Relaxed structures: Si0.46875Ge0.5Sn0.03125/Si0.1875Ge0.8125 on Si0.5Ge0.5(001)

Each layer is strained to the substrate's lattice, and an alloy is one quasirandom cell.

Bulk Si0.46875Ge0.5Sn0.03125, strained in its (001) plane (16 Ge, 15 Si and 1 Sn atoms), relaxed in r2SCAN+rVV10:
32
Lattice="7.8362 0 0 0 7.8362 0 0 0 11.1764" pbc="T T T"
Ge 0.051 3.918 0.641
Ge 7.828 7.83 0.639
Ge 3.866 3.919 0.699
Ge 3.926 7.83 0.697
Ge 5.891 4 2.022
Si 5.892 7.752 2.021
Ge 1.942 0.029 2.127
Si 1.941 3.89 2.126
Sn 5.902 1.933 3.516
Si 1.928 1.989 3.524
Ge 1.93 5.847 3.517
Ge 5.91 5.907 3.511
Si 0.004 5.878 4.94
Ge 3.918 5.878 4.944
Si 0.111 1.963 4.991
Ge 3.804 1.963 4.989
Si 3.928 3.921 6.343
Si 7.829 3.924 6.291
Si 0.048 7.833 6.289
Si 3.875 7.835 6.34
Si 1.946 0.012 7.683
Ge 5.893 0.03 7.659
Ge 1.946 3.91 7.686
Si 5.893 3.887 7.659
Si 1.931 1.932 9.057
Si 5.907 1.986 9.057
Ge 5.906 5.846 9.058
Ge 1.927 5.909 9.055
Si 0.001 1.957 10.421
Ge 3.918 1.957 10.422
Si 0.02 5.874 10.449
Ge 3.894 5.875 10.449

A superlattice of the two layers (65 Ge, 29 Si and 2 Sn atoms), relaxed in r2SCAN:
96
Lattice="7.8362 0 0 0 7.8362 0 0 0 33.7198" pbc="T T T"
Ge 0.043 3.932 0.689
Ge 3.87 3.934 0.706
Ge 0.002 7.816 0.699
Ge 3.913 7.814 0.717
Ge 5.881 4.004 2.05
Si 5.882 7.745 2.039
Si 1.949 3.904 2.143
Ge 1.95 0.015 2.168
Sn 5.897 1.928 3.532
Si 1.934 1.994 3.534
Ge 5.904 5.908 3.534
Ge 1.935 5.841 3.553
Si 0.115 1.964 4.994
Ge 3.802 1.964 5.005
Si 0.001 5.877 4.956
Ge 3.921 5.877 4.971
Si 0.049 -0.001 6.295
Si 7.828 3.921 6.298
Si 3.873 0.001 6.354
Si 3.93 3.919 6.357
Si 1.944 0.013 7.687
Ge 5.894 0.032 7.663
Ge 1.944 3.909 7.689
Si 5.895 3.886 7.664
Si 1.93 1.932 9.056
Si 5.908 1.988 9.057
Ge 5.907 5.844 9.059
Ge 1.925 5.91 9.054
Si 0.002 1.958 10.413
Ge 3.918 1.958 10.414
Si 0.021 5.873 10.445
Ge 3.893 5.874 10.445
Ge 0.056 3.916 11.807
Ge 7.825 7.833 11.8
Ge 3.86 3.916 11.868
Ge 3.928 7.833 11.861
Ge 5.893 3.999 13.176
Si 5.894 7.755 13.182
Ge 1.94 0.037 13.279
Si 1.939 3.884 13.301
Sn 5.906 1.937 14.677
Si 1.926 1.977 14.698
Ge 1.927 5.86 14.661
Ge 5.912 5.904 14.66
Ge 3.81 1.956 16.145
Si 0.008 5.886 16.075
Ge 3.914 5.887 16.072
Si 0.108 1.956 16.154
Ge 0.021 3.94 17.468
Ge 3.901 3.938 17.524
Ge 0.008 7.82 17.498
Ge 3.915 7.822 17.553
Ge 1.943 3.92 18.948
Ge 5.896 3.943 18.906
Si 5.896 7.815 18.899
Ge 1.944 0.002 18.972
Ge 5.895 1.932 20.283
Si 1.941 1.97 20.325
Si 5.896 5.906 20.28
Ge 1.942 5.87 20.373
Ge 0.016 1.962 21.742
Ge 3.902 1.963 21.68
Ge 3.968 5.877 21.694
Ge 7.787 5.878 21.756
Ge 3.923 0.004 23.109
Si 7.831 0.004 23.116
Ge 3.955 3.917 23.127
Si 7.802 3.917 23.134
Ge 5.905 0.007 24.509
Ge 1.933 3.922 24.505
Si 5.904 3.912 24.509
Ge 1.931 7.832 24.502
Ge 1.95 1.954 25.939
Ge 5.886 1.988 25.907
Ge 5.887 5.849 25.909
Ge 1.951 5.882 25.939
Ge 3.936 1.957 27.34
Ge 3.925 5.876 27.345
Ge 7.818 1.957 27.361
Ge 7.83 5.876 27.366
Ge 3.959 0.001 28.781
Ge 7.795 0.001 28.798
Ge 3.921 3.913 28.768
Ge 7.833 3.913 28.785
Ge 1.964 0.036 30.174
Ge 1.964 3.878 30.199
Ge 5.871 3.944 30.21
Si 5.871 7.809 30.218
Si 1.964 1.947 31.604
Ge 5.871 1.935 31.591
Ge 1.963 5.885 31.553
Si 5.871 5.896 31.595
Ge 0.024 1.95 32.995
Ge 3.892 1.95 33.013
Ge 0.002 5.88 32.961
Ge 3.914 5.88 32.976
